Relaxed structures from a DFT study of one added water molecule (whole or as two hydroxyls) in amorphous In-Ga-Zn oxide (In:Ga:Zn = 5:1:6)

They can include metastable forms and reference structures, such as a clean host or a free molecule. Learned potentials proposed many of the starting structures, and made any amorphous part.

A periodic cell (Ga6H2In30O91Zn36), relaxed in r2SCAN:
165
Lattice="12.7547 0 0 0 12.7547 0 0 0 12.7547" pbc="T T T"
Zn 12.402 8.466 0.017
In 7.629 11.547 0.033
O 7.295 0.923 0.119
Zn 10.149 6.286 0.131
In 1.319 11.658 0.057
In 8.822 2.495 0.231
O 9.991 4.265 0.214
O 2.018 1.075 0.291
Zn 4.751 10.178 0.356
O 6.931 3.52 0.506
O 0.946 4.428 0.568
Zn 9.742 9.499 0.633
In 11.797 3.609 0.931
O 3.229 11.394 1.119
In 6.268 5.318 1.228
O 6.902 7.356 1.402
O 9.919 7.709 1.521
O 9.135 11.207 1.477
Zn 2.994 4.514 1.575
O 4.761 1.213 1.652
H 8.918 4.825 1.697
O 0.378 7.725 1.673
O 3.563 8.627 1.672
O 6.216 10.135 1.673
O 12.712 12.153 1.651
In 10.599 0.41 1.957
Zn 0.713 5.76 2.015
In 6.805 1.153 2.131
In 1.191 1.29 2.185
O 12.037 2.05 2.212
O 8.917 1.853 2.316
O 8.268 5.029 2.404
O 11.659 5.246 2.414
O 4.777 4.758 2.545
In 5.364 8.529 2.697
O 2.326 2.925 2.809
Zn 7.792 10.521 2.825
Ga 2.991 11.147 2.91
O 2.381 5.891 2.952
In 8.352 7.117 3.026
In 11.495 7.71 3.042
In 2.024 8.01 3.123
In 4.402 2.641 3.319
O 1.615 10.035 3.421
O 11.168 9.684 3.539
In 12.593 11.211 3.532
O 7.203 12.293 3.482
O 6.444 2.584 3.582
O 1.944 12.643 3.597
In 8.34 3.308 3.911
O 6.183 7.021 3.923
O 10.714 12.515 3.885
O 8.176 9.012 4.011
O 4.389 10.702 4.031
Ga 11.287 4.876 4.199
O 10.163 6.533 4.261
In 4.233 5.854 4.369
Zn 1.681 3.657 4.529
O 0.345 7.59 4.529
O 3.698 7.936 4.458
Zn 8.757 0.077 4.552
Zn 5.562 12.213 4.564
O 10.249 3.503 4.669
O 4.331 1.06 4.797
Zn 9.735 9.843 4.911
O 3.632 3.953 4.988
O 0.171 4.653 5.022
O 7.651 4.974 5.131
Ga 2.64 0.454 5.223
H 6.742 4.663 5.272
O 8.336 1.698 5.547
Zn 12.709 9.187 5.619
In 3.519 9.655 5.745
O 12.677 11.235 5.678
Zn 11.073 12.276 5.846
O 1.787 1.967 5.867
In 6.476 7.637 5.879
O 9.247 11.467 5.93
Zn 0.474 6.303 6.045
Zn 9.983 7.14 6.143
Zn 10.004 2.412 6.304
O 10.85 8.912 6.268
O 2.964 11.77 6.377
O 6.237 12.311 6.394
Zn 3.645 2.764 6.525
O 4.986 6.226 6.557
O 5.411 9.242 6.628
O 1.645 9.299 6.632
O 11.263 1.111 6.867
In 6.661 1.596 6.893
O 11.439 6.17 6.946
O 8.197 7.211 6.882
O 6.407 3.592 7.042
Zn 8.078 4.786 7.054
Zn 0.342 1.892 7.211
Zn 1.196 11.286 7.282
Zn 7.918 11.66 7.287
Zn 4.537 12.259 7.43
O 9.618 3.781 7.639
O 1.695 6.418 7.551
Zn 3.561 6.98 7.645
O 4.561 1.422 7.801
Ga 11.187 4.672 7.889
Zn 10.938 9.117 8.121
O 0.634 0.232 8.223
O 12.722 3.617 8.155
O 3.41 3.763 8.156
In 5.412 4.815 8.35
Zn 1.392 8.371 8.377
Zn 5.975 9.557 8.448
Zn 1.761 4.71 8.541
Zn 11.44 12.74 8.546
O 7.54 0.634 8.573
Zn 7.993 7.364 8.846
O 3.375 8.611 8.791
O 7.611 10.535 8.784
O 7.498 5.429 8.899
O 4.862 11.167 8.999
O 10.884 10.905 9.094
O 1.375 10.614 9.188
O 12.43 8.373 9.288
Ga 3.998 2.28 9.389
O 4.18 6.132 9.407
O 9.658 8.233 9.386
O 10.762 1.281 9.819
O 10.883 5.089 9.752
Zn 1.555 0.136 9.918
Zn 8.873 1.1 9.895
O 6.519 8.186 9.862
In 6.387 12.206 10.028
O 2.368 1.893 10.118
Zn 12.311 3.669 10.122
In 3.242 10.333 10.08
O 5.095 3.667 10.178
Zn 11.127 7.112 10.15
Zn 4.638 7.817 10.191
In 9.143 10.155 10.248
In 8.851 4.69 10.315
In 12.477 10.237 10.446
O 1.352 4.556 10.472
O 5.065 1.103 10.73
O 8.251 2.771 10.857
O 8.401 12.091 10.877
O 2.791 11.999 11.235
O 12.734 12.317 11.231
In 3.925 5.266 11.303
Ga 11.549 0.954 11.433
In 6.177 2.615 11.616
O 8.73 6.366 11.55
O 4.14 9.113 11.566
O 12.418 2.59 11.728
Zn 0.804 5.869 11.805
In 1.831 2.875 11.889
O 11.855 6.741 11.947
O 11.023 9.631 11.896
In 7.125 7.665 11.957
O 5.659 11.573 12.023
O 5.664 6.131 12.099
O 2.524 6.581 12.147
O 8.164 9.5 12.07
O 1.141 9.625 12.138
In 4.103 0.311 12.613
O 3.632 3.702 12.647
Zn 2.667 8.372 12.688
O 10.308 0.989 12.751

A periodic cell (Ga6H2In30O91Zn36), relaxed in HSE06:
165
Lattice="12.7547 0 0 0 12.7547 0 0 0 12.7547" pbc="T T T"
O 10.32 0.997 0.025
Zn 12.406 8.461 0.017
In 7.669 11.574 0.005
O 7.331 0.944 0.117
Zn 10.163 6.276 0.127
In 1.33 11.66 0.06
In 8.837 2.514 0.239
O 2.03 1.088 0.285
O 10.012 4.258 0.257
Zn 4.76 10.21 0.356
O 6.951 3.542 0.462
O 0.954 4.455 0.569
Zn 9.725 9.488 0.611
In 11.826 3.631 0.94
O 3.228 11.403 1.129
In 6.277 5.301 1.23
O 6.917 7.326 1.398
O 9.928 7.703 1.52
O 9.087 11.166 1.462
O 4.781 1.232 1.628
Zn 2.99 4.502 1.584
H 8.921 4.824 1.72
O 0.368 7.726 1.687
O 3.537 8.583 1.684
O 6.161 10.076 1.706
O 12.735 12.176 1.659
In 10.641 0.499 1.989
Zn 0.714 5.772 2.033
In 6.813 1.151 2.116
In 1.227 1.288 2.177
O 12.09 2.079 2.215
O 8.923 1.87 2.317
O 8.266 5.034 2.414
O 11.669 5.242 2.427
O 4.777 4.766 2.536
In 5.352 8.438 2.637
O 2.347 2.917 2.813
Zn 7.744 10.504 2.801
Ga 2.977 11.153 2.917
O 2.388 5.898 2.955
In 8.365 7.124 3.011
In 11.494 7.713 3.048
In 2.015 8.014 3.138
In 4.416 2.646 3.318
O 1.595 10.04 3.389
O 6.453 2.597 3.532
In 12.582 11.208 3.513
O 7.181 12.297 3.461
O 11.184 9.678 3.553
O 1.955 12.658 3.598
In 8.334 3.309 3.914
O 6.162 7.013 3.928
O 10.7 12.512 3.862
O 8.188 9 3.986
O 4.341 10.744 4.069
Ga 11.287 4.873 4.203
O 10.167 6.534 4.25
In 4.215 5.854 4.363
Zn 8.729 0.067 4.544
Zn 1.689 3.638 4.539
O 0.341 7.592 4.532
O 3.676 7.928 4.473
Zn 5.553 12.225 4.567
O 10.242 3.502 4.655
O 4.334 1.084 4.8
Zn 9.73 9.831 4.907
O 3.644 3.957 4.982
O 0.175 4.649 5.012
O 7.631 4.939 5.149
Ga 2.652 0.458 5.222
H 6.729 4.628 5.297
O 8.319 1.695 5.544
Zn 12.706 9.2 5.606
In 3.517 9.658 5.741
O 12.679 11.243 5.652
Zn 11.07 12.275 5.822
O 1.797 1.965 5.873
In 6.441 7.621 5.878
O 9.24 11.466 5.915
Zn 0.463 6.294 6.048
Zn 9.972 7.145 6.136
Zn 10.002 2.398 6.286
O 10.848 8.912 6.276
O 2.964 11.788 6.389
O 6.235 12.322 6.399
Zn 3.655 2.771 6.529
O 4.974 6.216 6.564
O 5.389 9.224 6.633
O 1.65 9.316 6.632
O 11.255 1.093 6.866
In 6.67 1.587 6.917
O 11.418 6.149 6.93
O 8.174 7.24 6.858
O 6.391 3.573 7.062
Zn 8.068 4.744 7.06
Zn 0.337 1.88 7.206
Zn 1.201 11.292 7.281
Zn 7.909 11.646 7.277
Zn 4.536 12.267 7.441
O 9.623 3.762 7.625
O 1.688 6.414 7.558
Zn 3.555 6.969 7.669
O 4.572 1.427 7.816
Ga 11.178 4.663 7.886
Zn 10.939 9.124 8.129
O 0.632 0.231 8.231
O 12.707 3.608 8.151
O 3.416 3.762 8.167
In 5.41 4.811 8.353
Zn 1.393 8.372 8.375
Zn 1.752 4.7 8.546
Zn 5.959 9.558 8.452
O 7.536 0.633 8.587
Zn 11.446 12.747 8.565
Zn 7.981 7.37 8.818
O 3.368 8.609 8.817
O 7.604 10.53 8.778
O 7.502 5.424 8.886
O 4.859 11.173 9.016
O 10.879 10.904 9.112
O 1.375 10.628 9.21
O 12.431 8.388 9.29
Ga 4.009 2.285 9.395
O 4.204 6.124 9.419
O 9.649 8.231 9.381
O 10.864 5.082 9.742
O 10.769 1.27 9.849
Zn 1.556 0.134 9.93
Zn 8.878 1.103 9.902
O 6.509 8.173 9.858
In 6.385 12.203 10.03
O 2.392 1.884 10.134
Zn 12.289 3.657 10.121
Zn 11.129 7.121 10.149
In 3.236 10.338 10.085
O 5.114 3.662 10.183
Zn 4.623 7.822 10.213
In 9.13 10.144 10.23
In 8.844 4.701 10.299
O 1.316 4.532 10.464
In 12.474 10.24 10.456
O 5.086 1.105 10.745
O 8.279 2.787 10.857
O 8.399 12.083 10.855
In 3.956 5.271 11.311
O 2.804 11.997 11.25
O 12.739 12.318 11.25
Ga 11.558 0.954 11.46
In 6.218 2.604 11.593
O 8.729 6.344 11.555
O 4.141 9.146 11.573
O 12.422 2.591 11.745
Zn 0.824 5.87 11.789
In 1.829 2.883 11.877
O 11.864 6.738 11.937
In 7.141 7.649 11.941
O 11.026 9.621 11.893
O 2.538 6.619 12.043
O 8.151 9.49 12.04
O 5.695 11.602 12.047
O 5.663 6.151 12.123
O 1.133 9.64 12.149
In 4.106 0.322 12.612
O 3.605 3.727 12.633
Zn 2.674 8.379 12.684

A periodic cell (Ga6H2In30O91Zn36), relaxed in r2SCAN:
165
Lattice="12.7547 0 0 0 12.7547 0 0 0 12.7547" pbc="T T T"
Zn 12.444 8.418 0.049
In 7.568 11.399 0.022
In 1.274 11.621 0.058
O 7.254 0.713 0.15
In 8.759 2.268 0.186
O 1.983 1.066 0.319
Zn 4.708 10.106 0.383
O 0.912 4.313 0.457
Zn 10.251 6.092 0.467
Zn 9.778 9.464 0.628
O 6.9 3.267 0.737
In 11.746 3.496 0.662
O 3.18 11.335 1.087
Zn 3.077 4.583 1.492
In 6.449 5.152 1.477
O 6.914 7.287 1.49
O 9.113 11.119 1.521
O 3.587 8.563 1.63
O 4.692 1.161 1.745
Zn 0.559 5.779 1.725
O 0.357 7.75 1.724
O 9.935 7.723 1.655
O 6.225 10.029 1.683
O 12.701 12.05 1.67
O 11.908 1.901 1.846
In 10.553 0.184 1.854
In 6.741 1.09 2.126
O 11.491 5.171 2.135
In 1.105 1.357 2.248
O 8.896 1.677 2.272
O 4.758 4.824 2.64
O 2.366 2.973 2.721
O 8.166 5.021 2.748
In 5.369 8.387 2.69
O 2.159 5.794 2.796
Zn 7.757 10.467 2.883
Ga 2.981 11.151 2.88
In 8.408 7.072 3.093
In 11.525 7.816 3.123
In 2.056 7.92 3.096
In 4.378 2.655 3.353
O 1.698 9.975 3.519
O 7.184 12.248 3.505
O 6.435 2.539 3.628
In 12.686 11.264 3.6
O 1.949 12.619 3.583
In 8.407 3.178 3.733
O 11.239 9.743 3.711
O 10.683 12.505 3.863
Ga 11.255 4.873 3.991
O 4.386 10.753 3.968
Zn 1.777 4.268 4.088
O 6.33 6.985 4.064
H 11.968 2.212 4.179
O 8.189 8.976 4.183
O 0.032 1.69 4.266
O 10.261 6.498 4.29
O 3.777 7.829 4.361
Zn 8.753 0.075 4.525
O 10.356 3.379 4.454
O 0.391 7.61 4.549
In 4.585 5.827 4.627
Zn 5.532 12.226 4.568
O 4.272 1.098 4.835
O 0.122 4.735 4.872
H 0.591 1.994 5.025
O 3.559 4.063 5.003
Zn 9.752 9.916 5.021
Ga 2.616 0.398 5.242
O 8.376 1.759 5.494
Zn 12.697 9.216 5.618
In 3.485 9.648 5.591
O 12.715 11.255 5.738
Zn 11.11 12.335 5.801
In 6.717 7.941 5.877
Zn 0.494 6.303 6.026
O 9.261 11.551 5.978
O 1.8 1.797 6.122
Zn 10.086 2.4 6.205
Zn 10.1 7.078 6.189
O 10.846 8.888 6.324
O 5.488 9.504 6.258
O 2.986 11.725 6.398
O 6.221 12.462 6.361
Zn 3.466 2.817 6.502
O 1.686 9.235 6.612
O 5.129 6.436 6.682
In 6.681 1.739 6.835
O 8.237 6.873 6.819
O 11.268 1.1 6.929
O 6.518 3.801 6.877
O 11.588 6.259 7.082
Zn 8.117 4.844 7.219
O 9.736 3.899 7.339
Zn 1.245 11.214 7.337
Zn 7.833 11.716 7.279
Zn 0.337 1.784 7.437
Zn 4.519 12.438 7.381
O 1.765 6.516 7.569
Zn 3.607 7.16 7.723
O 4.615 1.59 7.795
Ga 11.24 4.713 7.918
O 0.014 3.625 8.139
O 3.44 3.908 8.102
Zn 10.899 9.007 8.194
Zn 5.731 9.815 8.168
In 5.441 4.913 8.316
Zn 1.145 8.322 8.292
O 7.605 10.134 8.321
O 0.555 0.05 8.356
O 7.439 0.645 8.546
Zn 1.768 4.78 8.526
Zn 11.307 12.58 8.536
O 4.02 8.876 8.609
Zn 8.002 7.21 8.882
O 4.826 11.421 9.008
O 7.567 5.313 9.102
O 1.386 10.244 9.15
O 10.765 10.785 9.15
Ga 3.959 2.412 9.351
O 9.62 8.119 9.395
O 12.332 8.24 9.409
O 4.274 6.296 9.475
O 10.635 1.157 9.778
O 10.866 5 9.769
Zn 8.757 1.036 9.903
Zn 1.532 0.183 9.99
O 2.319 1.957 10.017
Zn 12.353 3.668 10.101
O 5.071 3.762 10.107
Zn 4.973 7.973 10.142
O 6.843 8.134 10.141
In 8.779 9.97 10.077
In 3.269 10.341 10.052
In 6.18 12.471 10.168
O 1.385 4.569 10.434
Zn 10.967 7.059 10.398
In 12.415 10.156 10.461
In 8.927 4.608 10.627
O 8.148 11.92 10.727
O 4.936 1.273 10.892
O 8.058 2.694 10.889
O 2.738 11.993 11.202
O 12.706 12.224 11.211
In 4.058 5.391 11.346
Ga 11.489 0.848 11.36
O 4.125 9.07 11.52
O 12.45 2.446 11.571
In 5.99 2.874 11.733
Zn 0.859 5.852 11.744
O 9.009 6.4 11.715
In 1.877 2.853 11.874
O 11.107 9.525 12
O 11.902 6.616 12.085
In 7.283 7.503 12.12
O 8.212 9.449 12.119
O 1.177 9.581 12.131
O 5.532 11.55 12.057
O 5.947 5.77 12.204
O 2.574 6.481 12.327
O 10.2 0.731 12.621
O 3.729 3.698 12.584
O 9.936 4.029 12.615
Zn 2.659 8.348 12.641
In 4.045 0.296 12.695

A periodic cell (Ga6H2In30O91Zn36), relaxed in HSE06:
165
Lattice="12.7547 0 0 0 12.7547 0 0 0 12.7547" pbc="T T T"
O 7.278 0.757 0.138
Zn 12.456 8.421 0.051
In 1.285 11.619 0.061
In 8.781 2.298 0.191
O 1.991 1.066 0.318
O 0.907 4.326 0.45
Zn 4.732 10.133 0.39
Zn 10.27 6.107 0.455
Zn 9.772 9.47 0.619
O 6.928 3.32 0.674
In 11.763 3.497 0.666
O 3.187 11.34 1.096
Zn 3.071 4.57 1.5
In 6.444 5.157 1.472
O 6.933 7.28 1.493
O 9.088 11.128 1.507
O 4.717 1.186 1.708
Zn 0.55 5.781 1.73
O 0.341 7.745 1.738
O 9.942 7.729 1.659
O 3.562 8.529 1.655
O 6.18 9.983 1.726
O 12.711 12.054 1.669
O 11.934 1.905 1.839
In 10.566 0.216 1.858
In 6.751 1.094 2.109
O 11.489 5.157 2.133
In 1.12 1.346 2.24
O 8.898 1.698 2.262
O 4.758 4.828 2.635
O 2.375 2.958 2.72
In 5.351 8.326 2.663
O 8.139 5.031 2.768
O 2.152 5.793 2.796
Zn 7.722 10.458 2.862
Ga 2.966 11.14 2.884
In 8.41 7.074 3.082
In 11.519 7.826 3.13
In 2.039 7.915 3.11
In 4.385 2.654 3.339
O 1.669 9.972 3.483
O 7.167 12.257 3.482
O 6.439 2.556 3.573
In 12.679 11.259 3.584
O 1.95 12.62 3.578
In 8.401 3.186 3.722
O 11.243 9.743 3.717
O 10.668 12.504 3.841
Ga 11.251 4.874 3.986
O 4.346 10.777 4.006
Zn 1.778 4.26 4.082
O 6.299 6.976 4.056
H 11.988 2.227 4.181
O 8.185 8.96 4.165
O 0.043 1.698 4.258
O 10.263 6.502 4.278
O 10.339 3.391 4.448
O 3.751 7.819 4.378
Zn 8.732 0.075 4.518
In 4.56 5.826 4.62
O 0.381 7.614 4.554
Zn 5.526 12.243 4.564
O 4.271 1.111 4.818
O 0.119 4.741 4.857
H 0.609 1.978 5.017
O 3.564 4.06 4.995
Zn 9.739 9.898 5.019
Ga 2.626 0.397 5.23
O 8.352 1.764 5.484
Zn 12.691 9.229 5.609
In 3.491 9.645 5.599
O 12.712 11.263 5.715
Zn 11.101 12.336 5.775
In 6.683 7.891 5.872
Zn 0.478 6.302 6.03
O 9.249 11.547 5.958
O 1.801 1.792 6.106
Zn 10.07 2.397 6.194
Zn 10.093 7.078 6.182
O 10.839 8.886 6.332
O 5.475 9.452 6.285
O 2.989 11.739 6.4
O 6.218 12.468 6.363
Zn 3.464 2.818 6.503
O 1.69 9.255 6.607
O 5.126 6.4 6.677
O 8.221 6.876 6.821
O 11.253 1.088 6.921
In 6.69 1.728 6.863
O 6.525 3.776 6.921
O 11.571 6.245 7.08
Zn 8.116 4.841 7.242
O 9.735 3.894 7.333
Zn 1.25 11.224 7.329
Zn 7.828 11.702 7.269
Zn 0.326 1.774 7.414
Zn 4.52 12.44 7.39
O 1.766 6.519 7.579
Zn 3.622 7.129 7.744
O 4.618 1.589 7.802
Ga 11.235 4.702 7.915
O 0.001 3.615 8.132
O 3.445 3.899 8.115
Zn 10.892 9.022 8.203
Zn 5.72 9.795 8.186
In 5.448 4.892 8.335
Zn 1.169 8.337 8.296
O 0.561 0.054 8.357
O 7.588 10.159 8.361
Zn 1.767 4.774 8.532
Zn 11.322 12.587 8.55
O 7.436 0.642 8.556
O 4.005 8.853 8.644
Zn 7.997 7.213 8.899
O 4.819 11.41 9.016
O 7.575 5.312 9.118
O 1.391 10.256 9.164
O 10.767 10.788 9.169
Ga 3.967 2.409 9.357
O 9.617 8.126 9.409
O 12.339 8.262 9.399
O 4.3 6.267 9.487
O 10.644 1.146 9.797
O 10.858 4.998 9.763
Zn 8.763 1.043 9.903
Zn 1.534 0.184 10.002
O 2.344 1.946 10.044
O 5.088 3.741 10.125
Zn 12.341 3.651 10.095
In 8.784 9.974 10.081
In 3.265 10.337 10.062
Zn 4.956 7.957 10.176
O 6.828 8.126 10.153
In 6.182 12.444 10.158
O 1.356 4.546 10.426
Zn 10.998 7.062 10.37
In 12.418 10.159 10.47
In 8.938 4.62 10.633
O 8.151 11.928 10.719
O 4.958 1.25 10.888
O 8.095 2.705 10.883
O 2.75 11.986 11.212
O 12.714 12.222 11.222
Ga 11.498 0.844 11.375
In 4.077 5.377 11.362
O 4.135 9.101 11.535
O 12.454 2.439 11.578
In 6.044 2.815 11.701
Zn 0.869 5.849 11.727
O 8.983 6.382 11.738
In 1.871 2.858 11.874
O 11.124 9.544 12.014
O 11.91 6.629 12.07
In 7.287 7.514 12.124
O 8.204 9.467 12.109
O 1.181 9.59 12.138
O 5.573 11.577 12.083
O 5.907 5.845 12.239
O 2.578 6.507 12.253
O 10.208 0.744 12.636
O 3.697 3.709 12.58
O 9.969 4.025 12.607
Zn 2.678 8.355 12.648
In 4.044 0.297 12.692
In 7.614 11.447 12.748
